Relaxed crystal structures

Li2PdGeO4 (Pnnm), relaxed in r2SCAN:
{"group": "Pnnm", "cell": {"a": 6.546, "b": 7.8, "c": 2.987}, "sites": [["Ge", "2a", 0, 0, 0], ["Pd", "2c", 0, 0.5, 0], ["O", "4g", 0.3093, 0.5027, 0], ["O", "4g", 0.9864, 0.2377, 0], ["Li", "4g", 0.2954, 0.249, 0]]}

Cu2PdGeO4 (C2/m), relaxed in r2SCAN:
{"group": "C2/m", "cell": {"a": 11.713, "b": 2.894, "c": 6.244, "beta": 112.29}, "sites": [["Ge", "2a", 0, 0, 0], ["Pd", "2d", 0, 0.5, 0.5], ["O", "4i", 0.0584, 0, 0.7451], ["O", "4i", 0.6074, 0, 0.1392], ["Cu", "4i", 0.2274, 0, 0.8123]]}

Sn4GeO5 (P4/n), relaxed in r2SCAN:
{"group": "P4/n", "origin": 2, "cell": {"a": 8.409, "c": 4.874}, "sites": [["Ge", "2c", 0.25, 0.25, 0.1979], ["Sn", "8g", 0.6477, 0.0504, 0.2397], ["O", "8g", 0.4446, 0.1513, 0.0013], ["O", "2a", 0.25, 0.75, 0]]}

Cs2PdGeO4 (P42/m), relaxed in r2SCAN:
{"group": "P4_2/m", "cell": {"a": 11.151, "c": 6.22}, "sites": [["Pd", "2e", 0, 0, 0.25], ["Pd", "2d", 0.5, 0, 0], ["Ge", "4j", 0.2539, 0.033, 0], ["O", "8k", 0.1743, 0.0582, 0.24], ["O", "4j", 0.377, 0.1372, 0], ["O", "4j", 0.3451, 0.9006, 0], ["Cs", "4j", 0.3253, 0.2164, 0.5], ["Cs", "4j", 0.3056, 0.8744, 0.5]]}

Cs2PtGeO4 (P42/n), relaxed in HSEsol:
{"group": "P4_2/n", "origin": 2, "cell": {"a": 15.177, "c": 6.262}, "sites": [["Cs", "8g", 0.0218, 0.6677, 0.1406], ["Cs", "8g", 0.0224, 0.184, 0.355], ["Pt", "4c", 0, 0, 0], ["Pt", "4e", 0.75, 0.25, 0.1095], ["Ge", "8g", 0.1067, 0.8688, 0.1395], ["O", "8g", 0.0151, 0.6235, 0.6241], ["O", "8g", 0.0107, 0.122, 0.8677], ["O", "8g", 0.1348, 0.8164, 0.9013], ["O", "8g", 0.1349, 0.8185, 0.3793]]}

Rb2PdGeO4 (P42/n), relaxed in r2SCAN:
{"group": "P4_2/n", "origin": 2, "cell": {"a": 14.772, "c": 6.186}, "sites": [["Rb", "8g", 0.0237, 0.6707, 0.1763], ["Rb", "8g", 0.0236, 0.1822, 0.3217], ["Pd", "4c", 0, 0, 0], ["Pd", "4e", 0.75, 0.25, 0.0682], ["Ge", "8g", 0.1025, 0.8739, 0.1798], ["O", "8g", 0.0063, 0.6232, 0.6598], ["O", "8g", 0.0196, 0.1178, 0.8297], ["O", "8g", 0.1304, 0.8175, 0.9385], ["O", "8g", 0.1301, 0.8205, 0.4235]]}

Rb8Pd3PtGe4O16 (P-4), relaxed in r2SCAN:
{"group": "P-4", "cell": {"a": 14.755, "c": 6.204}, "sites": [["Rb", "4h", 0.7738, 0.4207, 0.9255], ["Rb", "4h", 0.7266, 0.0792, 0.5694], ["Rb", "4h", 0.7743, 0.9319, 0.0713], ["Rb", "4h", 0.7263, 0.5681, 0.4305], ["Pd", "4h", 0.75, 0.7498, 0.7539], ["Pd", "2g", 0, 0.5, 0.6838], ["Pt", "2g", 0, 0.5, 0.1827], ["Ge", "4h", 0.8526, 0.624, 0.9329], ["Ge", "4h", 0.6479, 0.8758, 0.5707], ["O", "4h", 0.756, 0.3732, 0.4066], ["O", "4h", 0.7439, 0.1266, 0.0863], ["O", "4h", 0.7701, 0.8672, 0.5829], ["O", "4h", 0.7304, 0.6323, 0.9261], ["O", "4h", 0.88, 0.5677, 0.6921], ["O", "4h", 0.6203, 0.9325, 0.8124], ["O", "4h", 0.8804, 0.5708, 0.1773], ["O", "4h", 0.6208, 0.9288, 0.3274]]}

Rb2PdGeO4 (P42/m), relaxed in r2SCAN:
{"group": "P4_2/m", "cell": {"a": 5.458, "c": 9.295}, "sites": [["Pd", "2c", 0, 0.5, 0], ["Ge", "2e", 0, 0, 0.25], ["O", "8k", 0.1072, 0.2551, 0.1516], ["Rb", "2f", 0.5, 0.5, 0.25], ["Rb", "2d", 0, 0.5, 0.5]]}

Rb2PdGeO4 (P-1), relaxed in r2SCAN:
{"group": "P-1", "cell": {"a": 5.459, "b": 5.438, "c": 9.279, "alpha": 89.7, "beta": 89.44, "gamma": 90.1}, "sites": [["Pd", "1c", 0, 0.5, 0], ["Pd", "1f", 0.5, 0, 0.5], ["Ge", "2i", 0.0163, 0.0032, 0.2501], ["O", "2i", 0.1104, 0.2783, 0.1627], ["O", "2i", 0.8998, 0.7674, 0.1407], ["O", "2i", 0.7745, 0.0984, 0.3637], ["O", "2i", 0.2843, 0.892, 0.3339], ["Rb", "2i", 0.5281, 0.4881, 0.2506], ["Rb", "1d", 0.5, 0, 0], ["Rb", "1g", 0, 0.5, 0.5]]}

Rb2PdGeO4 (P21), relaxed in r2SCAN:
{"group": "P2_1", "cell": {"a": 5.71, "b": 7.478, "c": 7.205, "beta": 112.17}, "sites": [["Rb", "2a", 0.0373, 0, 0.1273], ["Rb", "2a", 0.3751, 0.1995, 0.769], ["Pd", "2a", 0.2459, 0.4067, 0.3633], ["Ge", "2a", 0.316, 0.7638, 0.6648], ["O", "2a", 0.138, 0.8646, 0.7926], ["O", "2a", 0.1804, 0.5528, 0.5794], ["O", "2a", 0.36, 0.2736, 0.1608], ["O", "2a", 0.3761, 0.9046, 0.4872]]}
